Relaxed structures from a DFT study of the reaction H* + H* → H2(g) (recombinative desorption) at the two atoms of one dimer (Si-H and Si-H) on otherwise clean Si0.25Ge0.75(001)-2×1

They can include metastable forms and reference structures, such as a clean host or a free molecule. Learned potentials proposed many of the starting structures, and made any amorphous part.

A slab (Ge83H34Si29), relaxed in r2SCAN+rVV10 with the first 64 atoms held:
146
Lattice="15.8444 0 0 0 15.8444 0 0 0 22.5" pbc="T T F"
H 1.981 0.81 6
H 5.942 0.81 6
H 9.903 0.81 6
H 13.864 0.81 6
H 1.981 3.152 6
H 5.942 3.152 6
H 9.903 3.152 6
H 13.864 3.152 6
H 1.981 4.771 6
H 5.942 4.809 6.033
H 9.903 4.771 6
H 13.864 4.771 6
H 1.981 7.113 6
H 5.942 7.075 6.033
H 9.903 7.113 6
H 13.864 7.113 6
H 1.981 8.732 6
H 5.942 8.732 6
H 9.903 8.732 6
H 13.864 8.77 6.033
H 13.864 11.036 6.033
H 1.981 11.074 6
H 5.942 11.074 6
H 9.903 11.074 6
H 1.981 12.731 6.033
H 5.942 12.731 6.033
H 9.903 12.693 6
H 13.864 12.693 6
H 1.981 14.997 6.033
H 5.942 14.997 6.033
H 9.903 15.035 6
H 13.864 15.035 6
Ge 1.981 1.981 7
Ge 5.942 1.981 7
Ge 9.903 1.981 7
Ge 13.864 1.981 7
Ge 1.981 5.942 7
Si 5.942 5.942 7
Ge 9.903 5.942 7
Ge 13.864 5.942 7
Ge 1.981 9.903 7
Ge 5.942 9.903 7
Ge 9.903 9.903 7
Si 13.864 9.903 7
Si 1.981 13.864 7
Si 5.942 13.864 7
Ge 9.903 13.864 7
Ge 13.864 13.864 7
Ge 0 1.981 8.401
Ge 3.961 1.981 8.401
Si 7.922 1.981 8.401
Ge 11.883 1.981 8.401
Ge 0 5.942 8.401
Si 3.961 5.942 8.401
Ge 7.922 5.942 8.401
Ge 11.883 5.942 8.401
Ge 0 9.903 8.401
Ge 3.961 9.903 8.401
Ge 7.922 9.903 8.401
Si 11.883 9.903 8.401
Ge 0 13.864 8.401
Ge 3.961 13.864 8.401
Si 7.922 13.864 8.401
Ge 11.883 13.864 8.401
Si 7.906 0.003 9.717
Si 11.904 11.858 9.739
Ge 3.99 0 9.818
Ge 11.97 0.002 9.823
Si 15.828 0.003 9.795
Ge 7.852 3.934 9.791
Ge 3.982 3.995 9.788
Ge 11.892 3.957 9.822
Ge 15.768 3.961 9.807
Ge 0.024 7.922 9.826
Ge 3.994 7.894 9.798
Ge 7.906 7.919 9.811
Ge 11.942 7.945 9.781
Ge 3.947 11.881 9.822
Ge 7.884 11.911 9.792
Si 15.82 11.882 9.775
Ge 9.856 3.944 11.132
Ge 1.946 3.982 11.106
Ge 9.938 7.945 11.128
Si 2.023 7.964 11.128
Si 1.92 11.855 11.083
Ge 9.933 11.873 11.1
Si 1.964 15.831 11.066
Ge 9.888 15.799 11.068
Ge 13.844 11.893 11.195
Ge 6.007 0 11.253
Si 13.932 0.027 11.26
Ge 13.831 3.925 11.33
Ge 5.913 3.972 11.318
Ge 5.957 7.918 11.301
Ge 13.893 7.918 11.285
Ge 5.922 11.895 11.297
Ge 1.976 1.945 12.441
Si 1.981 9.924 12.415
Ge 1.986 13.849 12.415
Si 9.879 13.851 12.438
Ge 9.873 1.928 12.499
Ge 9.876 5.937 12.498
Ge 1.976 5.993 12.496
Si 9.884 9.913 12.451
Si 13.864 1.929 12.702
Ge 5.965 9.909 12.747
Ge 13.877 9.928 12.702
Ge 13.861 13.893 12.668
Ge 5.904 1.968 12.752
Ge 13.915 5.939 12.768
Ge 5.978 5.953 12.792
Ge 5.963 13.881 12.76
Si 3.825 1.849 14.006
Ge 11.825 1.834 14.034
Ge 0.047 2.09 14.025
Ge 3.835 9.822 13.994
Ge 11.76 9.863 13.981
Ge 0.134 9.969 14.002
Ge 8.082 9.982 14.03
Ge 0.08 13.711 14.035
Si 8.074 13.783 13.979
Si 3.86 14.036 13.989
Ge 11.754 14.038 13.981
Ge 7.966 2.069 14.139
Si 0.111 5.829 14.082
Ge 8.061 5.9 14.131
Ge 11.814 6.004 14.062
Ge 3.886 6.078 14.107
Si 0.99 7.87 14.744
Ge 2.974 3.94 14.831
Ge 2.985 11.963 14.796
Ge 10.808 11.954 14.805
Ge 0.984 15.831 14.828
Si 8.919 15.836 14.767
Ge 10.884 3.918 14.882
Si 8.661 7.964 15.238
Si 11.061 7.951 15.254
Si 8.521 11.94 15.451
Ge 3.383 0.009 15.583
Ge 0.581 3.965 15.631
Ge 3.262 7.979 15.644
Ge 11.218 15.839 15.645
Ge 8.514 3.972 15.719
Ge 0.615 11.845 15.652
H 11.626 7.988 16.634
H 8.192 8.007 16.655

A slab (Ge83H34Si29), relaxed in r2SCAN+rVV10 with the first 64 atoms held:
146
Lattice="15.8444 0 0 0 15.8444 0 0 0 22.5" pbc="T T F"
H 1.981 0.81 6
H 5.942 0.81 6
H 9.903 0.81 6
H 13.864 0.81 6
H 1.981 3.152 6
H 5.942 3.152 6
H 9.903 3.152 6
H 13.864 3.152 6
H 1.981 4.771 6
H 5.942 4.809 6.033
H 9.903 4.771 6
H 13.864 4.771 6
H 1.981 7.113 6
H 5.942 7.075 6.033
H 9.903 7.113 6
H 13.864 7.113 6
H 1.981 8.732 6
H 5.942 8.732 6
H 9.903 8.732 6
H 13.864 8.77 6.033
H 13.864 11.036 6.033
H 1.981 11.074 6
H 5.942 11.074 6
H 9.903 11.074 6
H 1.981 12.731 6.033
H 5.942 12.731 6.033
H 9.903 12.693 6
H 13.864 12.693 6
H 1.981 14.997 6.033
H 5.942 14.997 6.033
H 9.903 15.035 6
H 13.864 15.035 6
Ge 1.981 1.981 7
Ge 5.942 1.981 7
Ge 9.903 1.981 7
Ge 13.864 1.981 7
Ge 1.981 5.942 7
Si 5.942 5.942 7
Ge 9.903 5.942 7
Ge 13.864 5.942 7
Ge 1.981 9.903 7
Ge 5.942 9.903 7
Ge 9.903 9.903 7
Si 13.864 9.903 7
Si 1.981 13.864 7
Si 5.942 13.864 7
Ge 9.903 13.864 7
Ge 13.864 13.864 7
Ge 0 1.981 8.401
Ge 3.961 1.981 8.401
Si 7.922 1.981 8.401
Ge 11.883 1.981 8.401
Ge 0 5.942 8.401
Si 3.961 5.942 8.401
Ge 7.922 5.942 8.401
Ge 11.883 5.942 8.401
Ge 0 9.903 8.401
Ge 3.961 9.903 8.401
Ge 7.922 9.903 8.401
Si 11.883 9.903 8.401
Ge 0 13.864 8.401
Ge 3.961 13.864 8.401
Si 7.922 13.864 8.401
Ge 11.883 13.864 8.401
Si 7.868 0.002 9.723
Si 11.936 11.858 9.741
Ge 3.942 -0.001 9.824
Ge 11.917 0.002 9.833
Si 15.786 0.003 9.793
Ge 7.909 3.933 9.785
Ge 4.036 3.988 9.777
Ge 11.957 3.964 9.817
Ge 15.822 3.959 9.817
Ge 3.947 7.892 9.797
Ge 7.875 7.92 9.812
Ge 11.912 7.948 9.785
Ge 15.823 7.922 9.827
Si 0 11.882 9.77
Ge 3.974 11.883 9.819
Ge 7.913 11.91 9.785
Ge 2.028 3.966 11.104
Ge 9.927 3.968 11.113
Si 1.967 7.953 11.127
Ge 9.893 7.96 11.131
Si 1.951 11.85 11.072
Ge 9.966 11.881 11.093
Si 1.905 15.821 11.075
Ge 9.823 15.806 11.097
Ge 13.888 11.884 11.201
Si 13.88 0.033 11.257
Ge 13.896 3.945 11.348
Ge 5.977 3.956 11.302
Ge 5.909 7.914 11.288
Ge 13.85 7.921 11.302
Ge 5.963 11.899 11.288
Ge 5.956 15.838 11.255
Si 1.983 9.922 12.402
Ge 1.986 13.833 12.415
Ge 1.979 1.933 12.451
Ge 9.89 1.973 12.488
Ge 9.966 5.95 12.489
Ge 1.978 5.974 12.487
Si 9.944 9.928 12.45
Si 9.883 13.839 12.457
Si 13.864 1.935 12.702
Ge 5.932 9.905 12.726
Ge 13.847 9.934 12.728
Ge 13.863 13.893 12.656
Ge 5.908 1.964 12.757
Ge 5.948 5.942 12.762
Ge 13.887 5.954 12.804
Ge 5.962 13.875 12.767
Ge 0.049 1.875 14.028
Si 3.837 2.068 14.024
Ge 11.837 2.108 14.047
Ge 0.133 9.795 13.975
Ge 8.06 9.896 13.988
Ge 11.74 9.967 14.027
Ge 3.816 10.052 13.996
Ge 11.77 13.746 13.98
Si 3.852 13.754 13.986
Ge 0.073 14.015 14.039
Si 8.067 13.961 14.009
Ge 7.992 1.824 14.106
Ge 3.879 5.774 14.114
Ge 11.79 5.894 14.115
Ge 8.05 5.992 14.061
Si 0.122 6.105 14.051
Ge 10.877 0.003 14.805
Ge 0.953 3.994 14.831
Ge 2.936 7.906 14.825
Ge 1.01 11.922 14.835
Si 8.992 11.952 14.76
Ge 2.984 15.833 14.791
Ge 8.977 3.901 14.942
Si 11.186 7.949 15.22
Si 8.786 7.962 15.244
Si 0.632 7.936 15.484
Si 8.572 15.76 15.506
Ge 3.337 3.862 15.649
Ge 3.401 11.946 15.615
Ge 11.266 11.887 15.6
Ge 0.61 0.024 15.66
Ge 11.38 3.965 15.691
H 8.227 8.003 16.626
H 11.657 8 16.636

A slab (Ge83H34Si29), relaxed in r2SCAN+rVV10 with the first 64 atoms held:
146
Lattice="15.8444 0 0 0 15.8444 0 0 0 25" pbc="T T F"
H 1.981 0.81 6
H 5.942 0.81 6
H 9.903 0.81 6
H 13.864 0.81 6
H 1.981 3.152 6
H 5.942 3.152 6
H 9.903 3.152 6
H 13.864 3.152 6
H 1.981 4.771 6
H 5.942 4.809 6.032
H 9.903 4.771 6
H 13.864 4.771 6
H 1.981 7.113 6
H 5.942 7.075 6.032
H 9.903 7.113 6
H 13.864 7.113 6
H 1.981 8.732 6
H 5.942 8.732 6
H 9.903 8.732 6
H 13.864 8.77 6.032
H 13.864 11.036 6.032
H 1.981 11.074 6
H 5.942 11.074 6
H 9.903 11.074 6
H 1.981 12.731 6.032
H 5.942 12.731 6.032
H 9.903 12.693 6
H 13.864 12.693 6
H 1.981 14.997 6.032
H 5.942 14.997 6.032
H 9.903 15.035 6
H 13.864 15.035 6
Ge 1.981 1.981 7
Ge 5.942 1.981 7
Ge 9.903 1.981 7
Ge 13.864 1.981 7
Ge 1.981 5.942 7
Si 5.942 5.942 7
Ge 9.903 5.942 7
Ge 13.864 5.942 7
Ge 1.981 9.903 7
Ge 5.942 9.903 7
Ge 9.903 9.903 7
Si 13.864 9.903 7
Si 1.981 13.864 7
Si 5.942 13.864 7
Ge 9.903 13.864 7
Ge 13.864 13.864 7
Ge 0 1.981 8.401
Ge 3.961 1.981 8.401
Si 7.922 1.981 8.401
Ge 11.883 1.981 8.401
Ge 0 5.942 8.401
Si 3.961 5.942 8.401
Ge 7.922 5.942 8.401
Ge 11.883 5.942 8.401
Ge 0 9.903 8.401
Ge 3.961 9.903 8.401
Ge 7.922 9.903 8.401
Si 11.883 9.903 8.401
Ge 0 13.864 8.401
Ge 3.961 13.864 8.401
Si 7.922 13.864 8.401
Ge 11.883 13.864 8.401
Si 7.907 0.003 9.719
Si 11.906 11.859 9.739
Ge 3.988 0 9.818
Ge 11.971 0.002 9.823
Si 15.828 0.003 9.795
Ge 7.851 3.934 9.791
Ge 3.981 3.996 9.787
Ge 11.892 3.958 9.822
Ge 15.768 3.962 9.807
Ge 0.025 7.923 9.827
Ge 3.994 7.894 9.798
Ge 7.906 7.918 9.811
Ge 11.943 7.945 9.781
Ge 3.949 11.881 9.822
Ge 7.884 11.91 9.792
Si 15.822 11.882 9.776
Ge 9.855 3.941 11.133
Ge 1.946 3.984 11.106
Ge 9.938 7.943 11.127
Si 2.023 7.964 11.126
Si 1.92 11.856 11.083
Ge 9.935 11.867 11.098
Si 1.964 15.831 11.069
Ge 9.888 15.796 11.068
Ge 13.845 11.894 11.196
Ge 6.007 0.001 11.254
Si 13.933 0.027 11.261
Ge 13.831 3.926 11.33
Ge 5.912 3.972 11.317
Ge 5.958 7.917 11.3
Ge 13.893 7.92 11.286
Ge 5.923 11.896 11.298
Ge 1.974 1.947 12.439
Si 1.979 9.924 12.414
Ge 1.987 13.848 12.418
Si 9.882 13.845 12.433
Ge 9.871 1.924 12.501
Ge 9.877 5.936 12.497
Ge 1.976 5.995 12.496
Si 9.885 9.909 12.452
Si 13.866 1.93 12.7
Ge 5.965 9.91 12.746
Ge 13.876 9.928 12.702
Ge 13.862 13.894 12.669
Ge 5.901 1.969 12.753
Ge 13.916 5.94 12.766
Ge 5.977 5.953 12.791
Ge 5.965 13.882 12.759
Si 3.82 1.849 14.006
Ge 11.826 1.836 14.032
Ge 0.047 2.09 14.022
Ge 3.836 9.821 13.991
Ge 11.76 9.862 13.982
Ge 0.133 9.968 14.001
Ge 8.082 9.982 14.028
Ge 0.08 13.709 14.04
Si 8.079 13.787 13.971
Si 3.864 14.037 13.99
Ge 11.754 14.039 13.978
Ge 7.961 2.072 14.145
Si 0.112 5.829 14.081
Ge 8.061 5.901 14.13
Ge 11.815 6.006 14.059
Ge 3.886 6.077 14.108
Si 0.991 7.871 14.746
Ge 2.97 3.94 14.833
Ge 2.987 11.962 14.793
Ge 10.811 11.955 14.804
Ge 0.985 15.829 14.829
Si 8.919 15.842 14.764
Ge 10.884 3.919 14.879
Si 8.659 7.963 15.238
Si 11.058 7.949 15.255
Si 8.524 11.944 15.442
Ge 3.383 0.008 15.583
Ge 0.577 3.965 15.628
Ge 3.262 7.98 15.641
Ge 11.215 15.841 15.64
Ge 8.517 3.976 15.72
Ge 0.617 11.841 15.656
H 11.625 7.986 16.634
H 8.185 8.011 16.653

A slab (Ge83H32Si29), relaxed in r2SCAN+rVV10 with the first 64 atoms held:
144
Lattice="15.8444 0 0 0 15.8444 0 0 0 25" pbc="T T F"
H 1.981 0.81 6
H 5.942 0.81 6
H 9.903 0.81 6
H 13.864 0.81 6
H 1.981 3.152 6
H 5.942 3.152 6
H 9.903 3.152 6
H 13.864 3.152 6
H 1.981 4.771 6
H 5.942 4.809 6.032
H 9.903 4.771 6
H 13.864 4.771 6
H 1.981 7.113 6
H 5.942 7.075 6.032
H 9.903 7.113 6
H 13.864 7.113 6
H 1.981 8.732 6
H 5.942 8.732 6
H 9.903 8.732 6
H 13.864 8.77 6.032
H 13.864 11.036 6.032
H 1.981 11.074 6
H 5.942 11.074 6
H 9.903 11.074 6
H 1.981 12.731 6.032
H 5.942 12.731 6.032
H 9.903 12.693 6
H 13.864 12.693 6
H 1.981 14.997 6.032
H 5.942 14.997 6.032
H 9.903 15.035 6
H 13.864 15.035 6
Ge 1.981 1.981 7
Ge 5.942 1.981 7
Ge 9.903 1.981 7
Ge 13.864 1.981 7
Ge 1.981 5.942 7
Si 5.942 5.942 7
Ge 9.903 5.942 7
Ge 13.864 5.942 7
Ge 1.981 9.903 7
Ge 5.942 9.903 7
Ge 9.903 9.903 7
Si 13.864 9.903 7
Si 1.981 13.864 7
Si 5.942 13.864 7
Ge 9.903 13.864 7
Ge 13.864 13.864 7
Ge 0 1.981 8.401
Ge 3.961 1.981 8.401
Si 7.922 1.981 8.401
Ge 11.883 1.981 8.401
Ge 0 5.942 8.401
Si 3.961 5.942 8.401
Ge 7.922 5.942 8.401
Ge 11.883 5.942 8.401
Ge 0 9.903 8.401
Ge 3.961 9.903 8.401
Ge 7.922 9.903 8.401
Si 11.883 9.903 8.401
Ge 0 13.864 8.401
Ge 3.961 13.864 8.401
Si 7.922 13.864 8.401
Ge 11.883 13.864 8.401
Si 7.905 0.003 9.717
Si 11.905 11.858 9.737
Ge 3.99 0 9.818
Ge 11.972 0.002 9.822
Si 15.83 0.003 9.793
Ge 7.84 3.932 9.783
Ge 3.976 3.994 9.787
Ge 11.889 3.959 9.823
Ge 15.762 3.963 9.81
Ge 0.026 7.922 9.827
Ge 3.997 7.894 9.798
Ge 7.918 7.919 9.819
Ge 11.951 7.944 9.786
Ge 3.943 11.881 9.821
Ge 7.878 11.912 9.787
Si 15.817 11.881 9.777
Ge 9.84 3.942 11.118
Ge 1.941 3.981 11.107
Si 2.026 7.964 11.127
Ge 9.952 7.951 11.145
Si 1.917 11.854 11.085
Ge 9.927 11.88 11.086
Si 1.965 15.83 11.066
Ge 9.888 15.8 11.063
Ge 13.841 11.888 11.202
Si 13.936 0.027 11.256
Ge 13.827 3.932 11.339
Ge 5.907 3.965 11.315
Ge 5.965 7.918 11.3
Ge 13.902 7.918 11.295
Ge 5.919 11.898 11.294
Ge 6.008 15.842 11.253
Ge 1.976 1.944 12.443
Si 1.983 9.923 12.418
Ge 1.986 13.849 12.416
Si 9.88 13.852 12.431
Ge 9.875 1.933 12.487
Ge 9.913 5.928 12.514
Ge 1.98 5.994 12.494
Si 9.911 9.932 12.462
Si 13.867 1.928 12.697
Ge 5.958 9.91 12.743
Ge 13.87 9.924 12.719
Ge 13.863 13.895 12.664
Ge 5.907 1.963 12.753
Ge 13.914 5.943 12.786
Ge 5.97 5.951 12.785
Ge 5.965 13.879 12.763
Si 3.827 1.84 14.007
Ge 11.826 1.847 14.018
Ge 0.047 2.09 14.026
Ge 3.835 9.818 14.003
Ge 11.764 9.801 14.024
Ge 0.136 9.967 14.004
Ge 8.067 10.041 14.04
Ge 0.08 13.71 14.035
Si 8.08 13.768 13.978
Si 3.86 14.031 13.988
Ge 11.756 14.033 13.97
Ge 7.974 2.063 14.131
Si 0.119 5.83 14.082
Ge 3.886 6.071 14.109
Ge 11.828 6.081 14.11
Ge 8.033 5.837 14.158
Si 0.998 7.871 14.746
Si 8.929 15.826 14.75
Ge 2.976 3.929 14.831
Si 8.967 7.94 14.783
Ge 10.857 11.931 14.809
Ge 2.981 11.96 14.799
Ge 0.982 15.83 14.83
Ge 10.948 3.952 14.889
Si 11.183 7.962 15.508
Si 8.555 11.961 15.494
Ge 3.382 0.002 15.583
Ge 11.223 -0.001 15.632
Ge 0.585 3.965 15.631
Ge 8.556 3.932 15.746
Ge 3.273 7.973 15.652
Ge 0.61 11.844 15.653

A slab (Ge83H32Si29), relaxed in r2SCAN+rVV10 with the first 64 atoms held:
144
Lattice="15.8444 0 0 0 15.8444 0 0 0 25" pbc="T T F"
H 1.981 0.81 6
H 5.942 0.81 6
H 9.903 0.81 6
H 13.864 0.81 6
H 1.981 3.152 6
H 5.942 3.152 6
H 9.903 3.152 6
H 13.864 3.152 6
H 1.981 4.771 6
H 5.942 4.809 6.032
H 9.903 4.771 6
H 13.864 4.771 6
H 1.981 7.113 6
H 5.942 7.075 6.032
H 9.903 7.113 6
H 13.864 7.113 6
H 1.981 8.732 6
H 5.942 8.732 6
H 9.903 8.732 6
H 13.864 8.77 6.032
H 13.864 11.036 6.032
H 1.981 11.074 6
H 5.942 11.074 6
H 9.903 11.074 6
H 1.981 12.731 6.032
H 5.942 12.731 6.032
H 9.903 12.693 6
H 13.864 12.693 6
H 1.981 14.997 6.032
H 5.942 14.997 6.032
H 9.903 15.035 6
H 13.864 15.035 6
Ge 1.981 1.981 7
Ge 5.942 1.981 7
Ge 9.903 1.981 7
Ge 13.864 1.981 7
Ge 1.981 5.942 7
Si 5.942 5.942 7
Ge 9.903 5.942 7
Ge 13.864 5.942 7
Ge 1.981 9.903 7
Ge 5.942 9.903 7
Ge 9.903 9.903 7
Si 13.864 9.903 7
Si 1.981 13.864 7
Si 5.942 13.864 7
Ge 9.903 13.864 7
Ge 13.864 13.864 7
Ge 0 1.981 8.401
Ge 3.961 1.981 8.401
Si 7.922 1.981 8.401
Ge 11.883 1.981 8.401
Ge 0 5.942 8.401
Si 3.961 5.942 8.401
Ge 7.922 5.942 8.401
Ge 11.883 5.942 8.401
Ge 0 9.903 8.401
Ge 3.961 9.903 8.401
Ge 7.922 9.903 8.401
Si 11.883 9.903 8.401
Ge 0 13.864 8.401
Ge 3.961 13.864 8.401
Si 7.922 13.864 8.401
Ge 11.883 13.864 8.401
Si 7.867 0.001 9.723
Si 11.941 11.859 9.735
Ge 3.939 0 9.822
Ge 11.919 0.002 9.832
Si 15.786 0.003 9.794
Ge 7.911 3.935 9.785
Ge 4.042 3.99 9.779
Ge 11.97 3.963 9.811
Ge 15.829 3.959 9.817
Ge 3.945 7.892 9.797
Ge 7.867 7.92 9.818
Ge 11.898 7.948 9.794
Ge 15.821 7.922 9.827
Si 0.004 11.882 9.769
Ge 3.978 11.882 9.821
Ge 7.911 11.91 9.783
Ge 2.033 3.968 11.105
Ge 9.942 3.964 11.097
Si 1.964 7.954 11.127
Si 1.953 11.852 11.073
Ge 9.971 11.886 11.076
Si 1.904 15.822 11.076
Ge 9.825 15.807 11.093
Ge 9.878 7.969 11.153
Ge 13.891 11.887 11.197
Si 13.879 0.031 11.258
Ge 13.902 3.938 11.346
Ge 5.982 3.962 11.31
Ge 5.901 7.915 11.297
Ge 13.844 7.919 11.3
Ge 5.966 11.894 11.295
Ge 5.951 15.838 11.251
Si 1.981 9.923 12.403
Ge 1.984 13.835 12.417
Si 9.883 13.836 12.447
Ge 1.978 1.934 12.452
Ge 9.889 1.977 12.477
Ge 9.934 5.94 12.506
Ge 1.978 5.977 12.486
Si 9.919 9.953 12.468
Si 13.861 1.933 12.704
Ge 5.936 9.902 12.743
Ge 13.857 9.932 12.72
Ge 13.86 13.891 12.657
Ge 5.906 1.962 12.752
Ge 5.951 5.947 12.78
Ge 13.897 5.951 12.799
Ge 5.957 13.876 12.762
Ge 0.047 1.871 14.03
Si 3.838 2.067 14.023
Ge 11.83 2.103 14.042
Ge 0.135 9.79 13.98
Ge 8.05 9.841 14.037
Ge 3.812 10.049 13.998
Ge 11.763 10.02 14.041
Ge 11.766 13.728 13.977
Si 3.851 13.752 13.986
Ge 0.07 14.012 14.039
Si 8.065 13.955 13.992
Ge 7.992 1.835 14.089
Ge 3.875 5.775 14.116
Ge 11.82 5.828 14.146
Si 0.126 6.1 14.055
Ge 8.039 6.066 14.106
Ge 0.958 3.987 14.832
Ge 2.931 7.905 14.83
Si 10.879 7.924 14.758
Ge 1.008 11.92 14.837
Si 8.939 11.929 14.765
Ge 2.984 15.831 14.791
Ge 10.873 15.836 14.788
Ge 8.909 3.935 14.953
Si 0.625 7.932 15.491
Si 8.667 7.972 15.497
Si 8.572 15.761 15.486
Ge 3.397 11.944 15.616
Ge 11.233 11.905 15.641
Ge 0.609 0.021 15.662
Ge 3.341 3.861 15.651
Ge 11.332 3.923 15.724
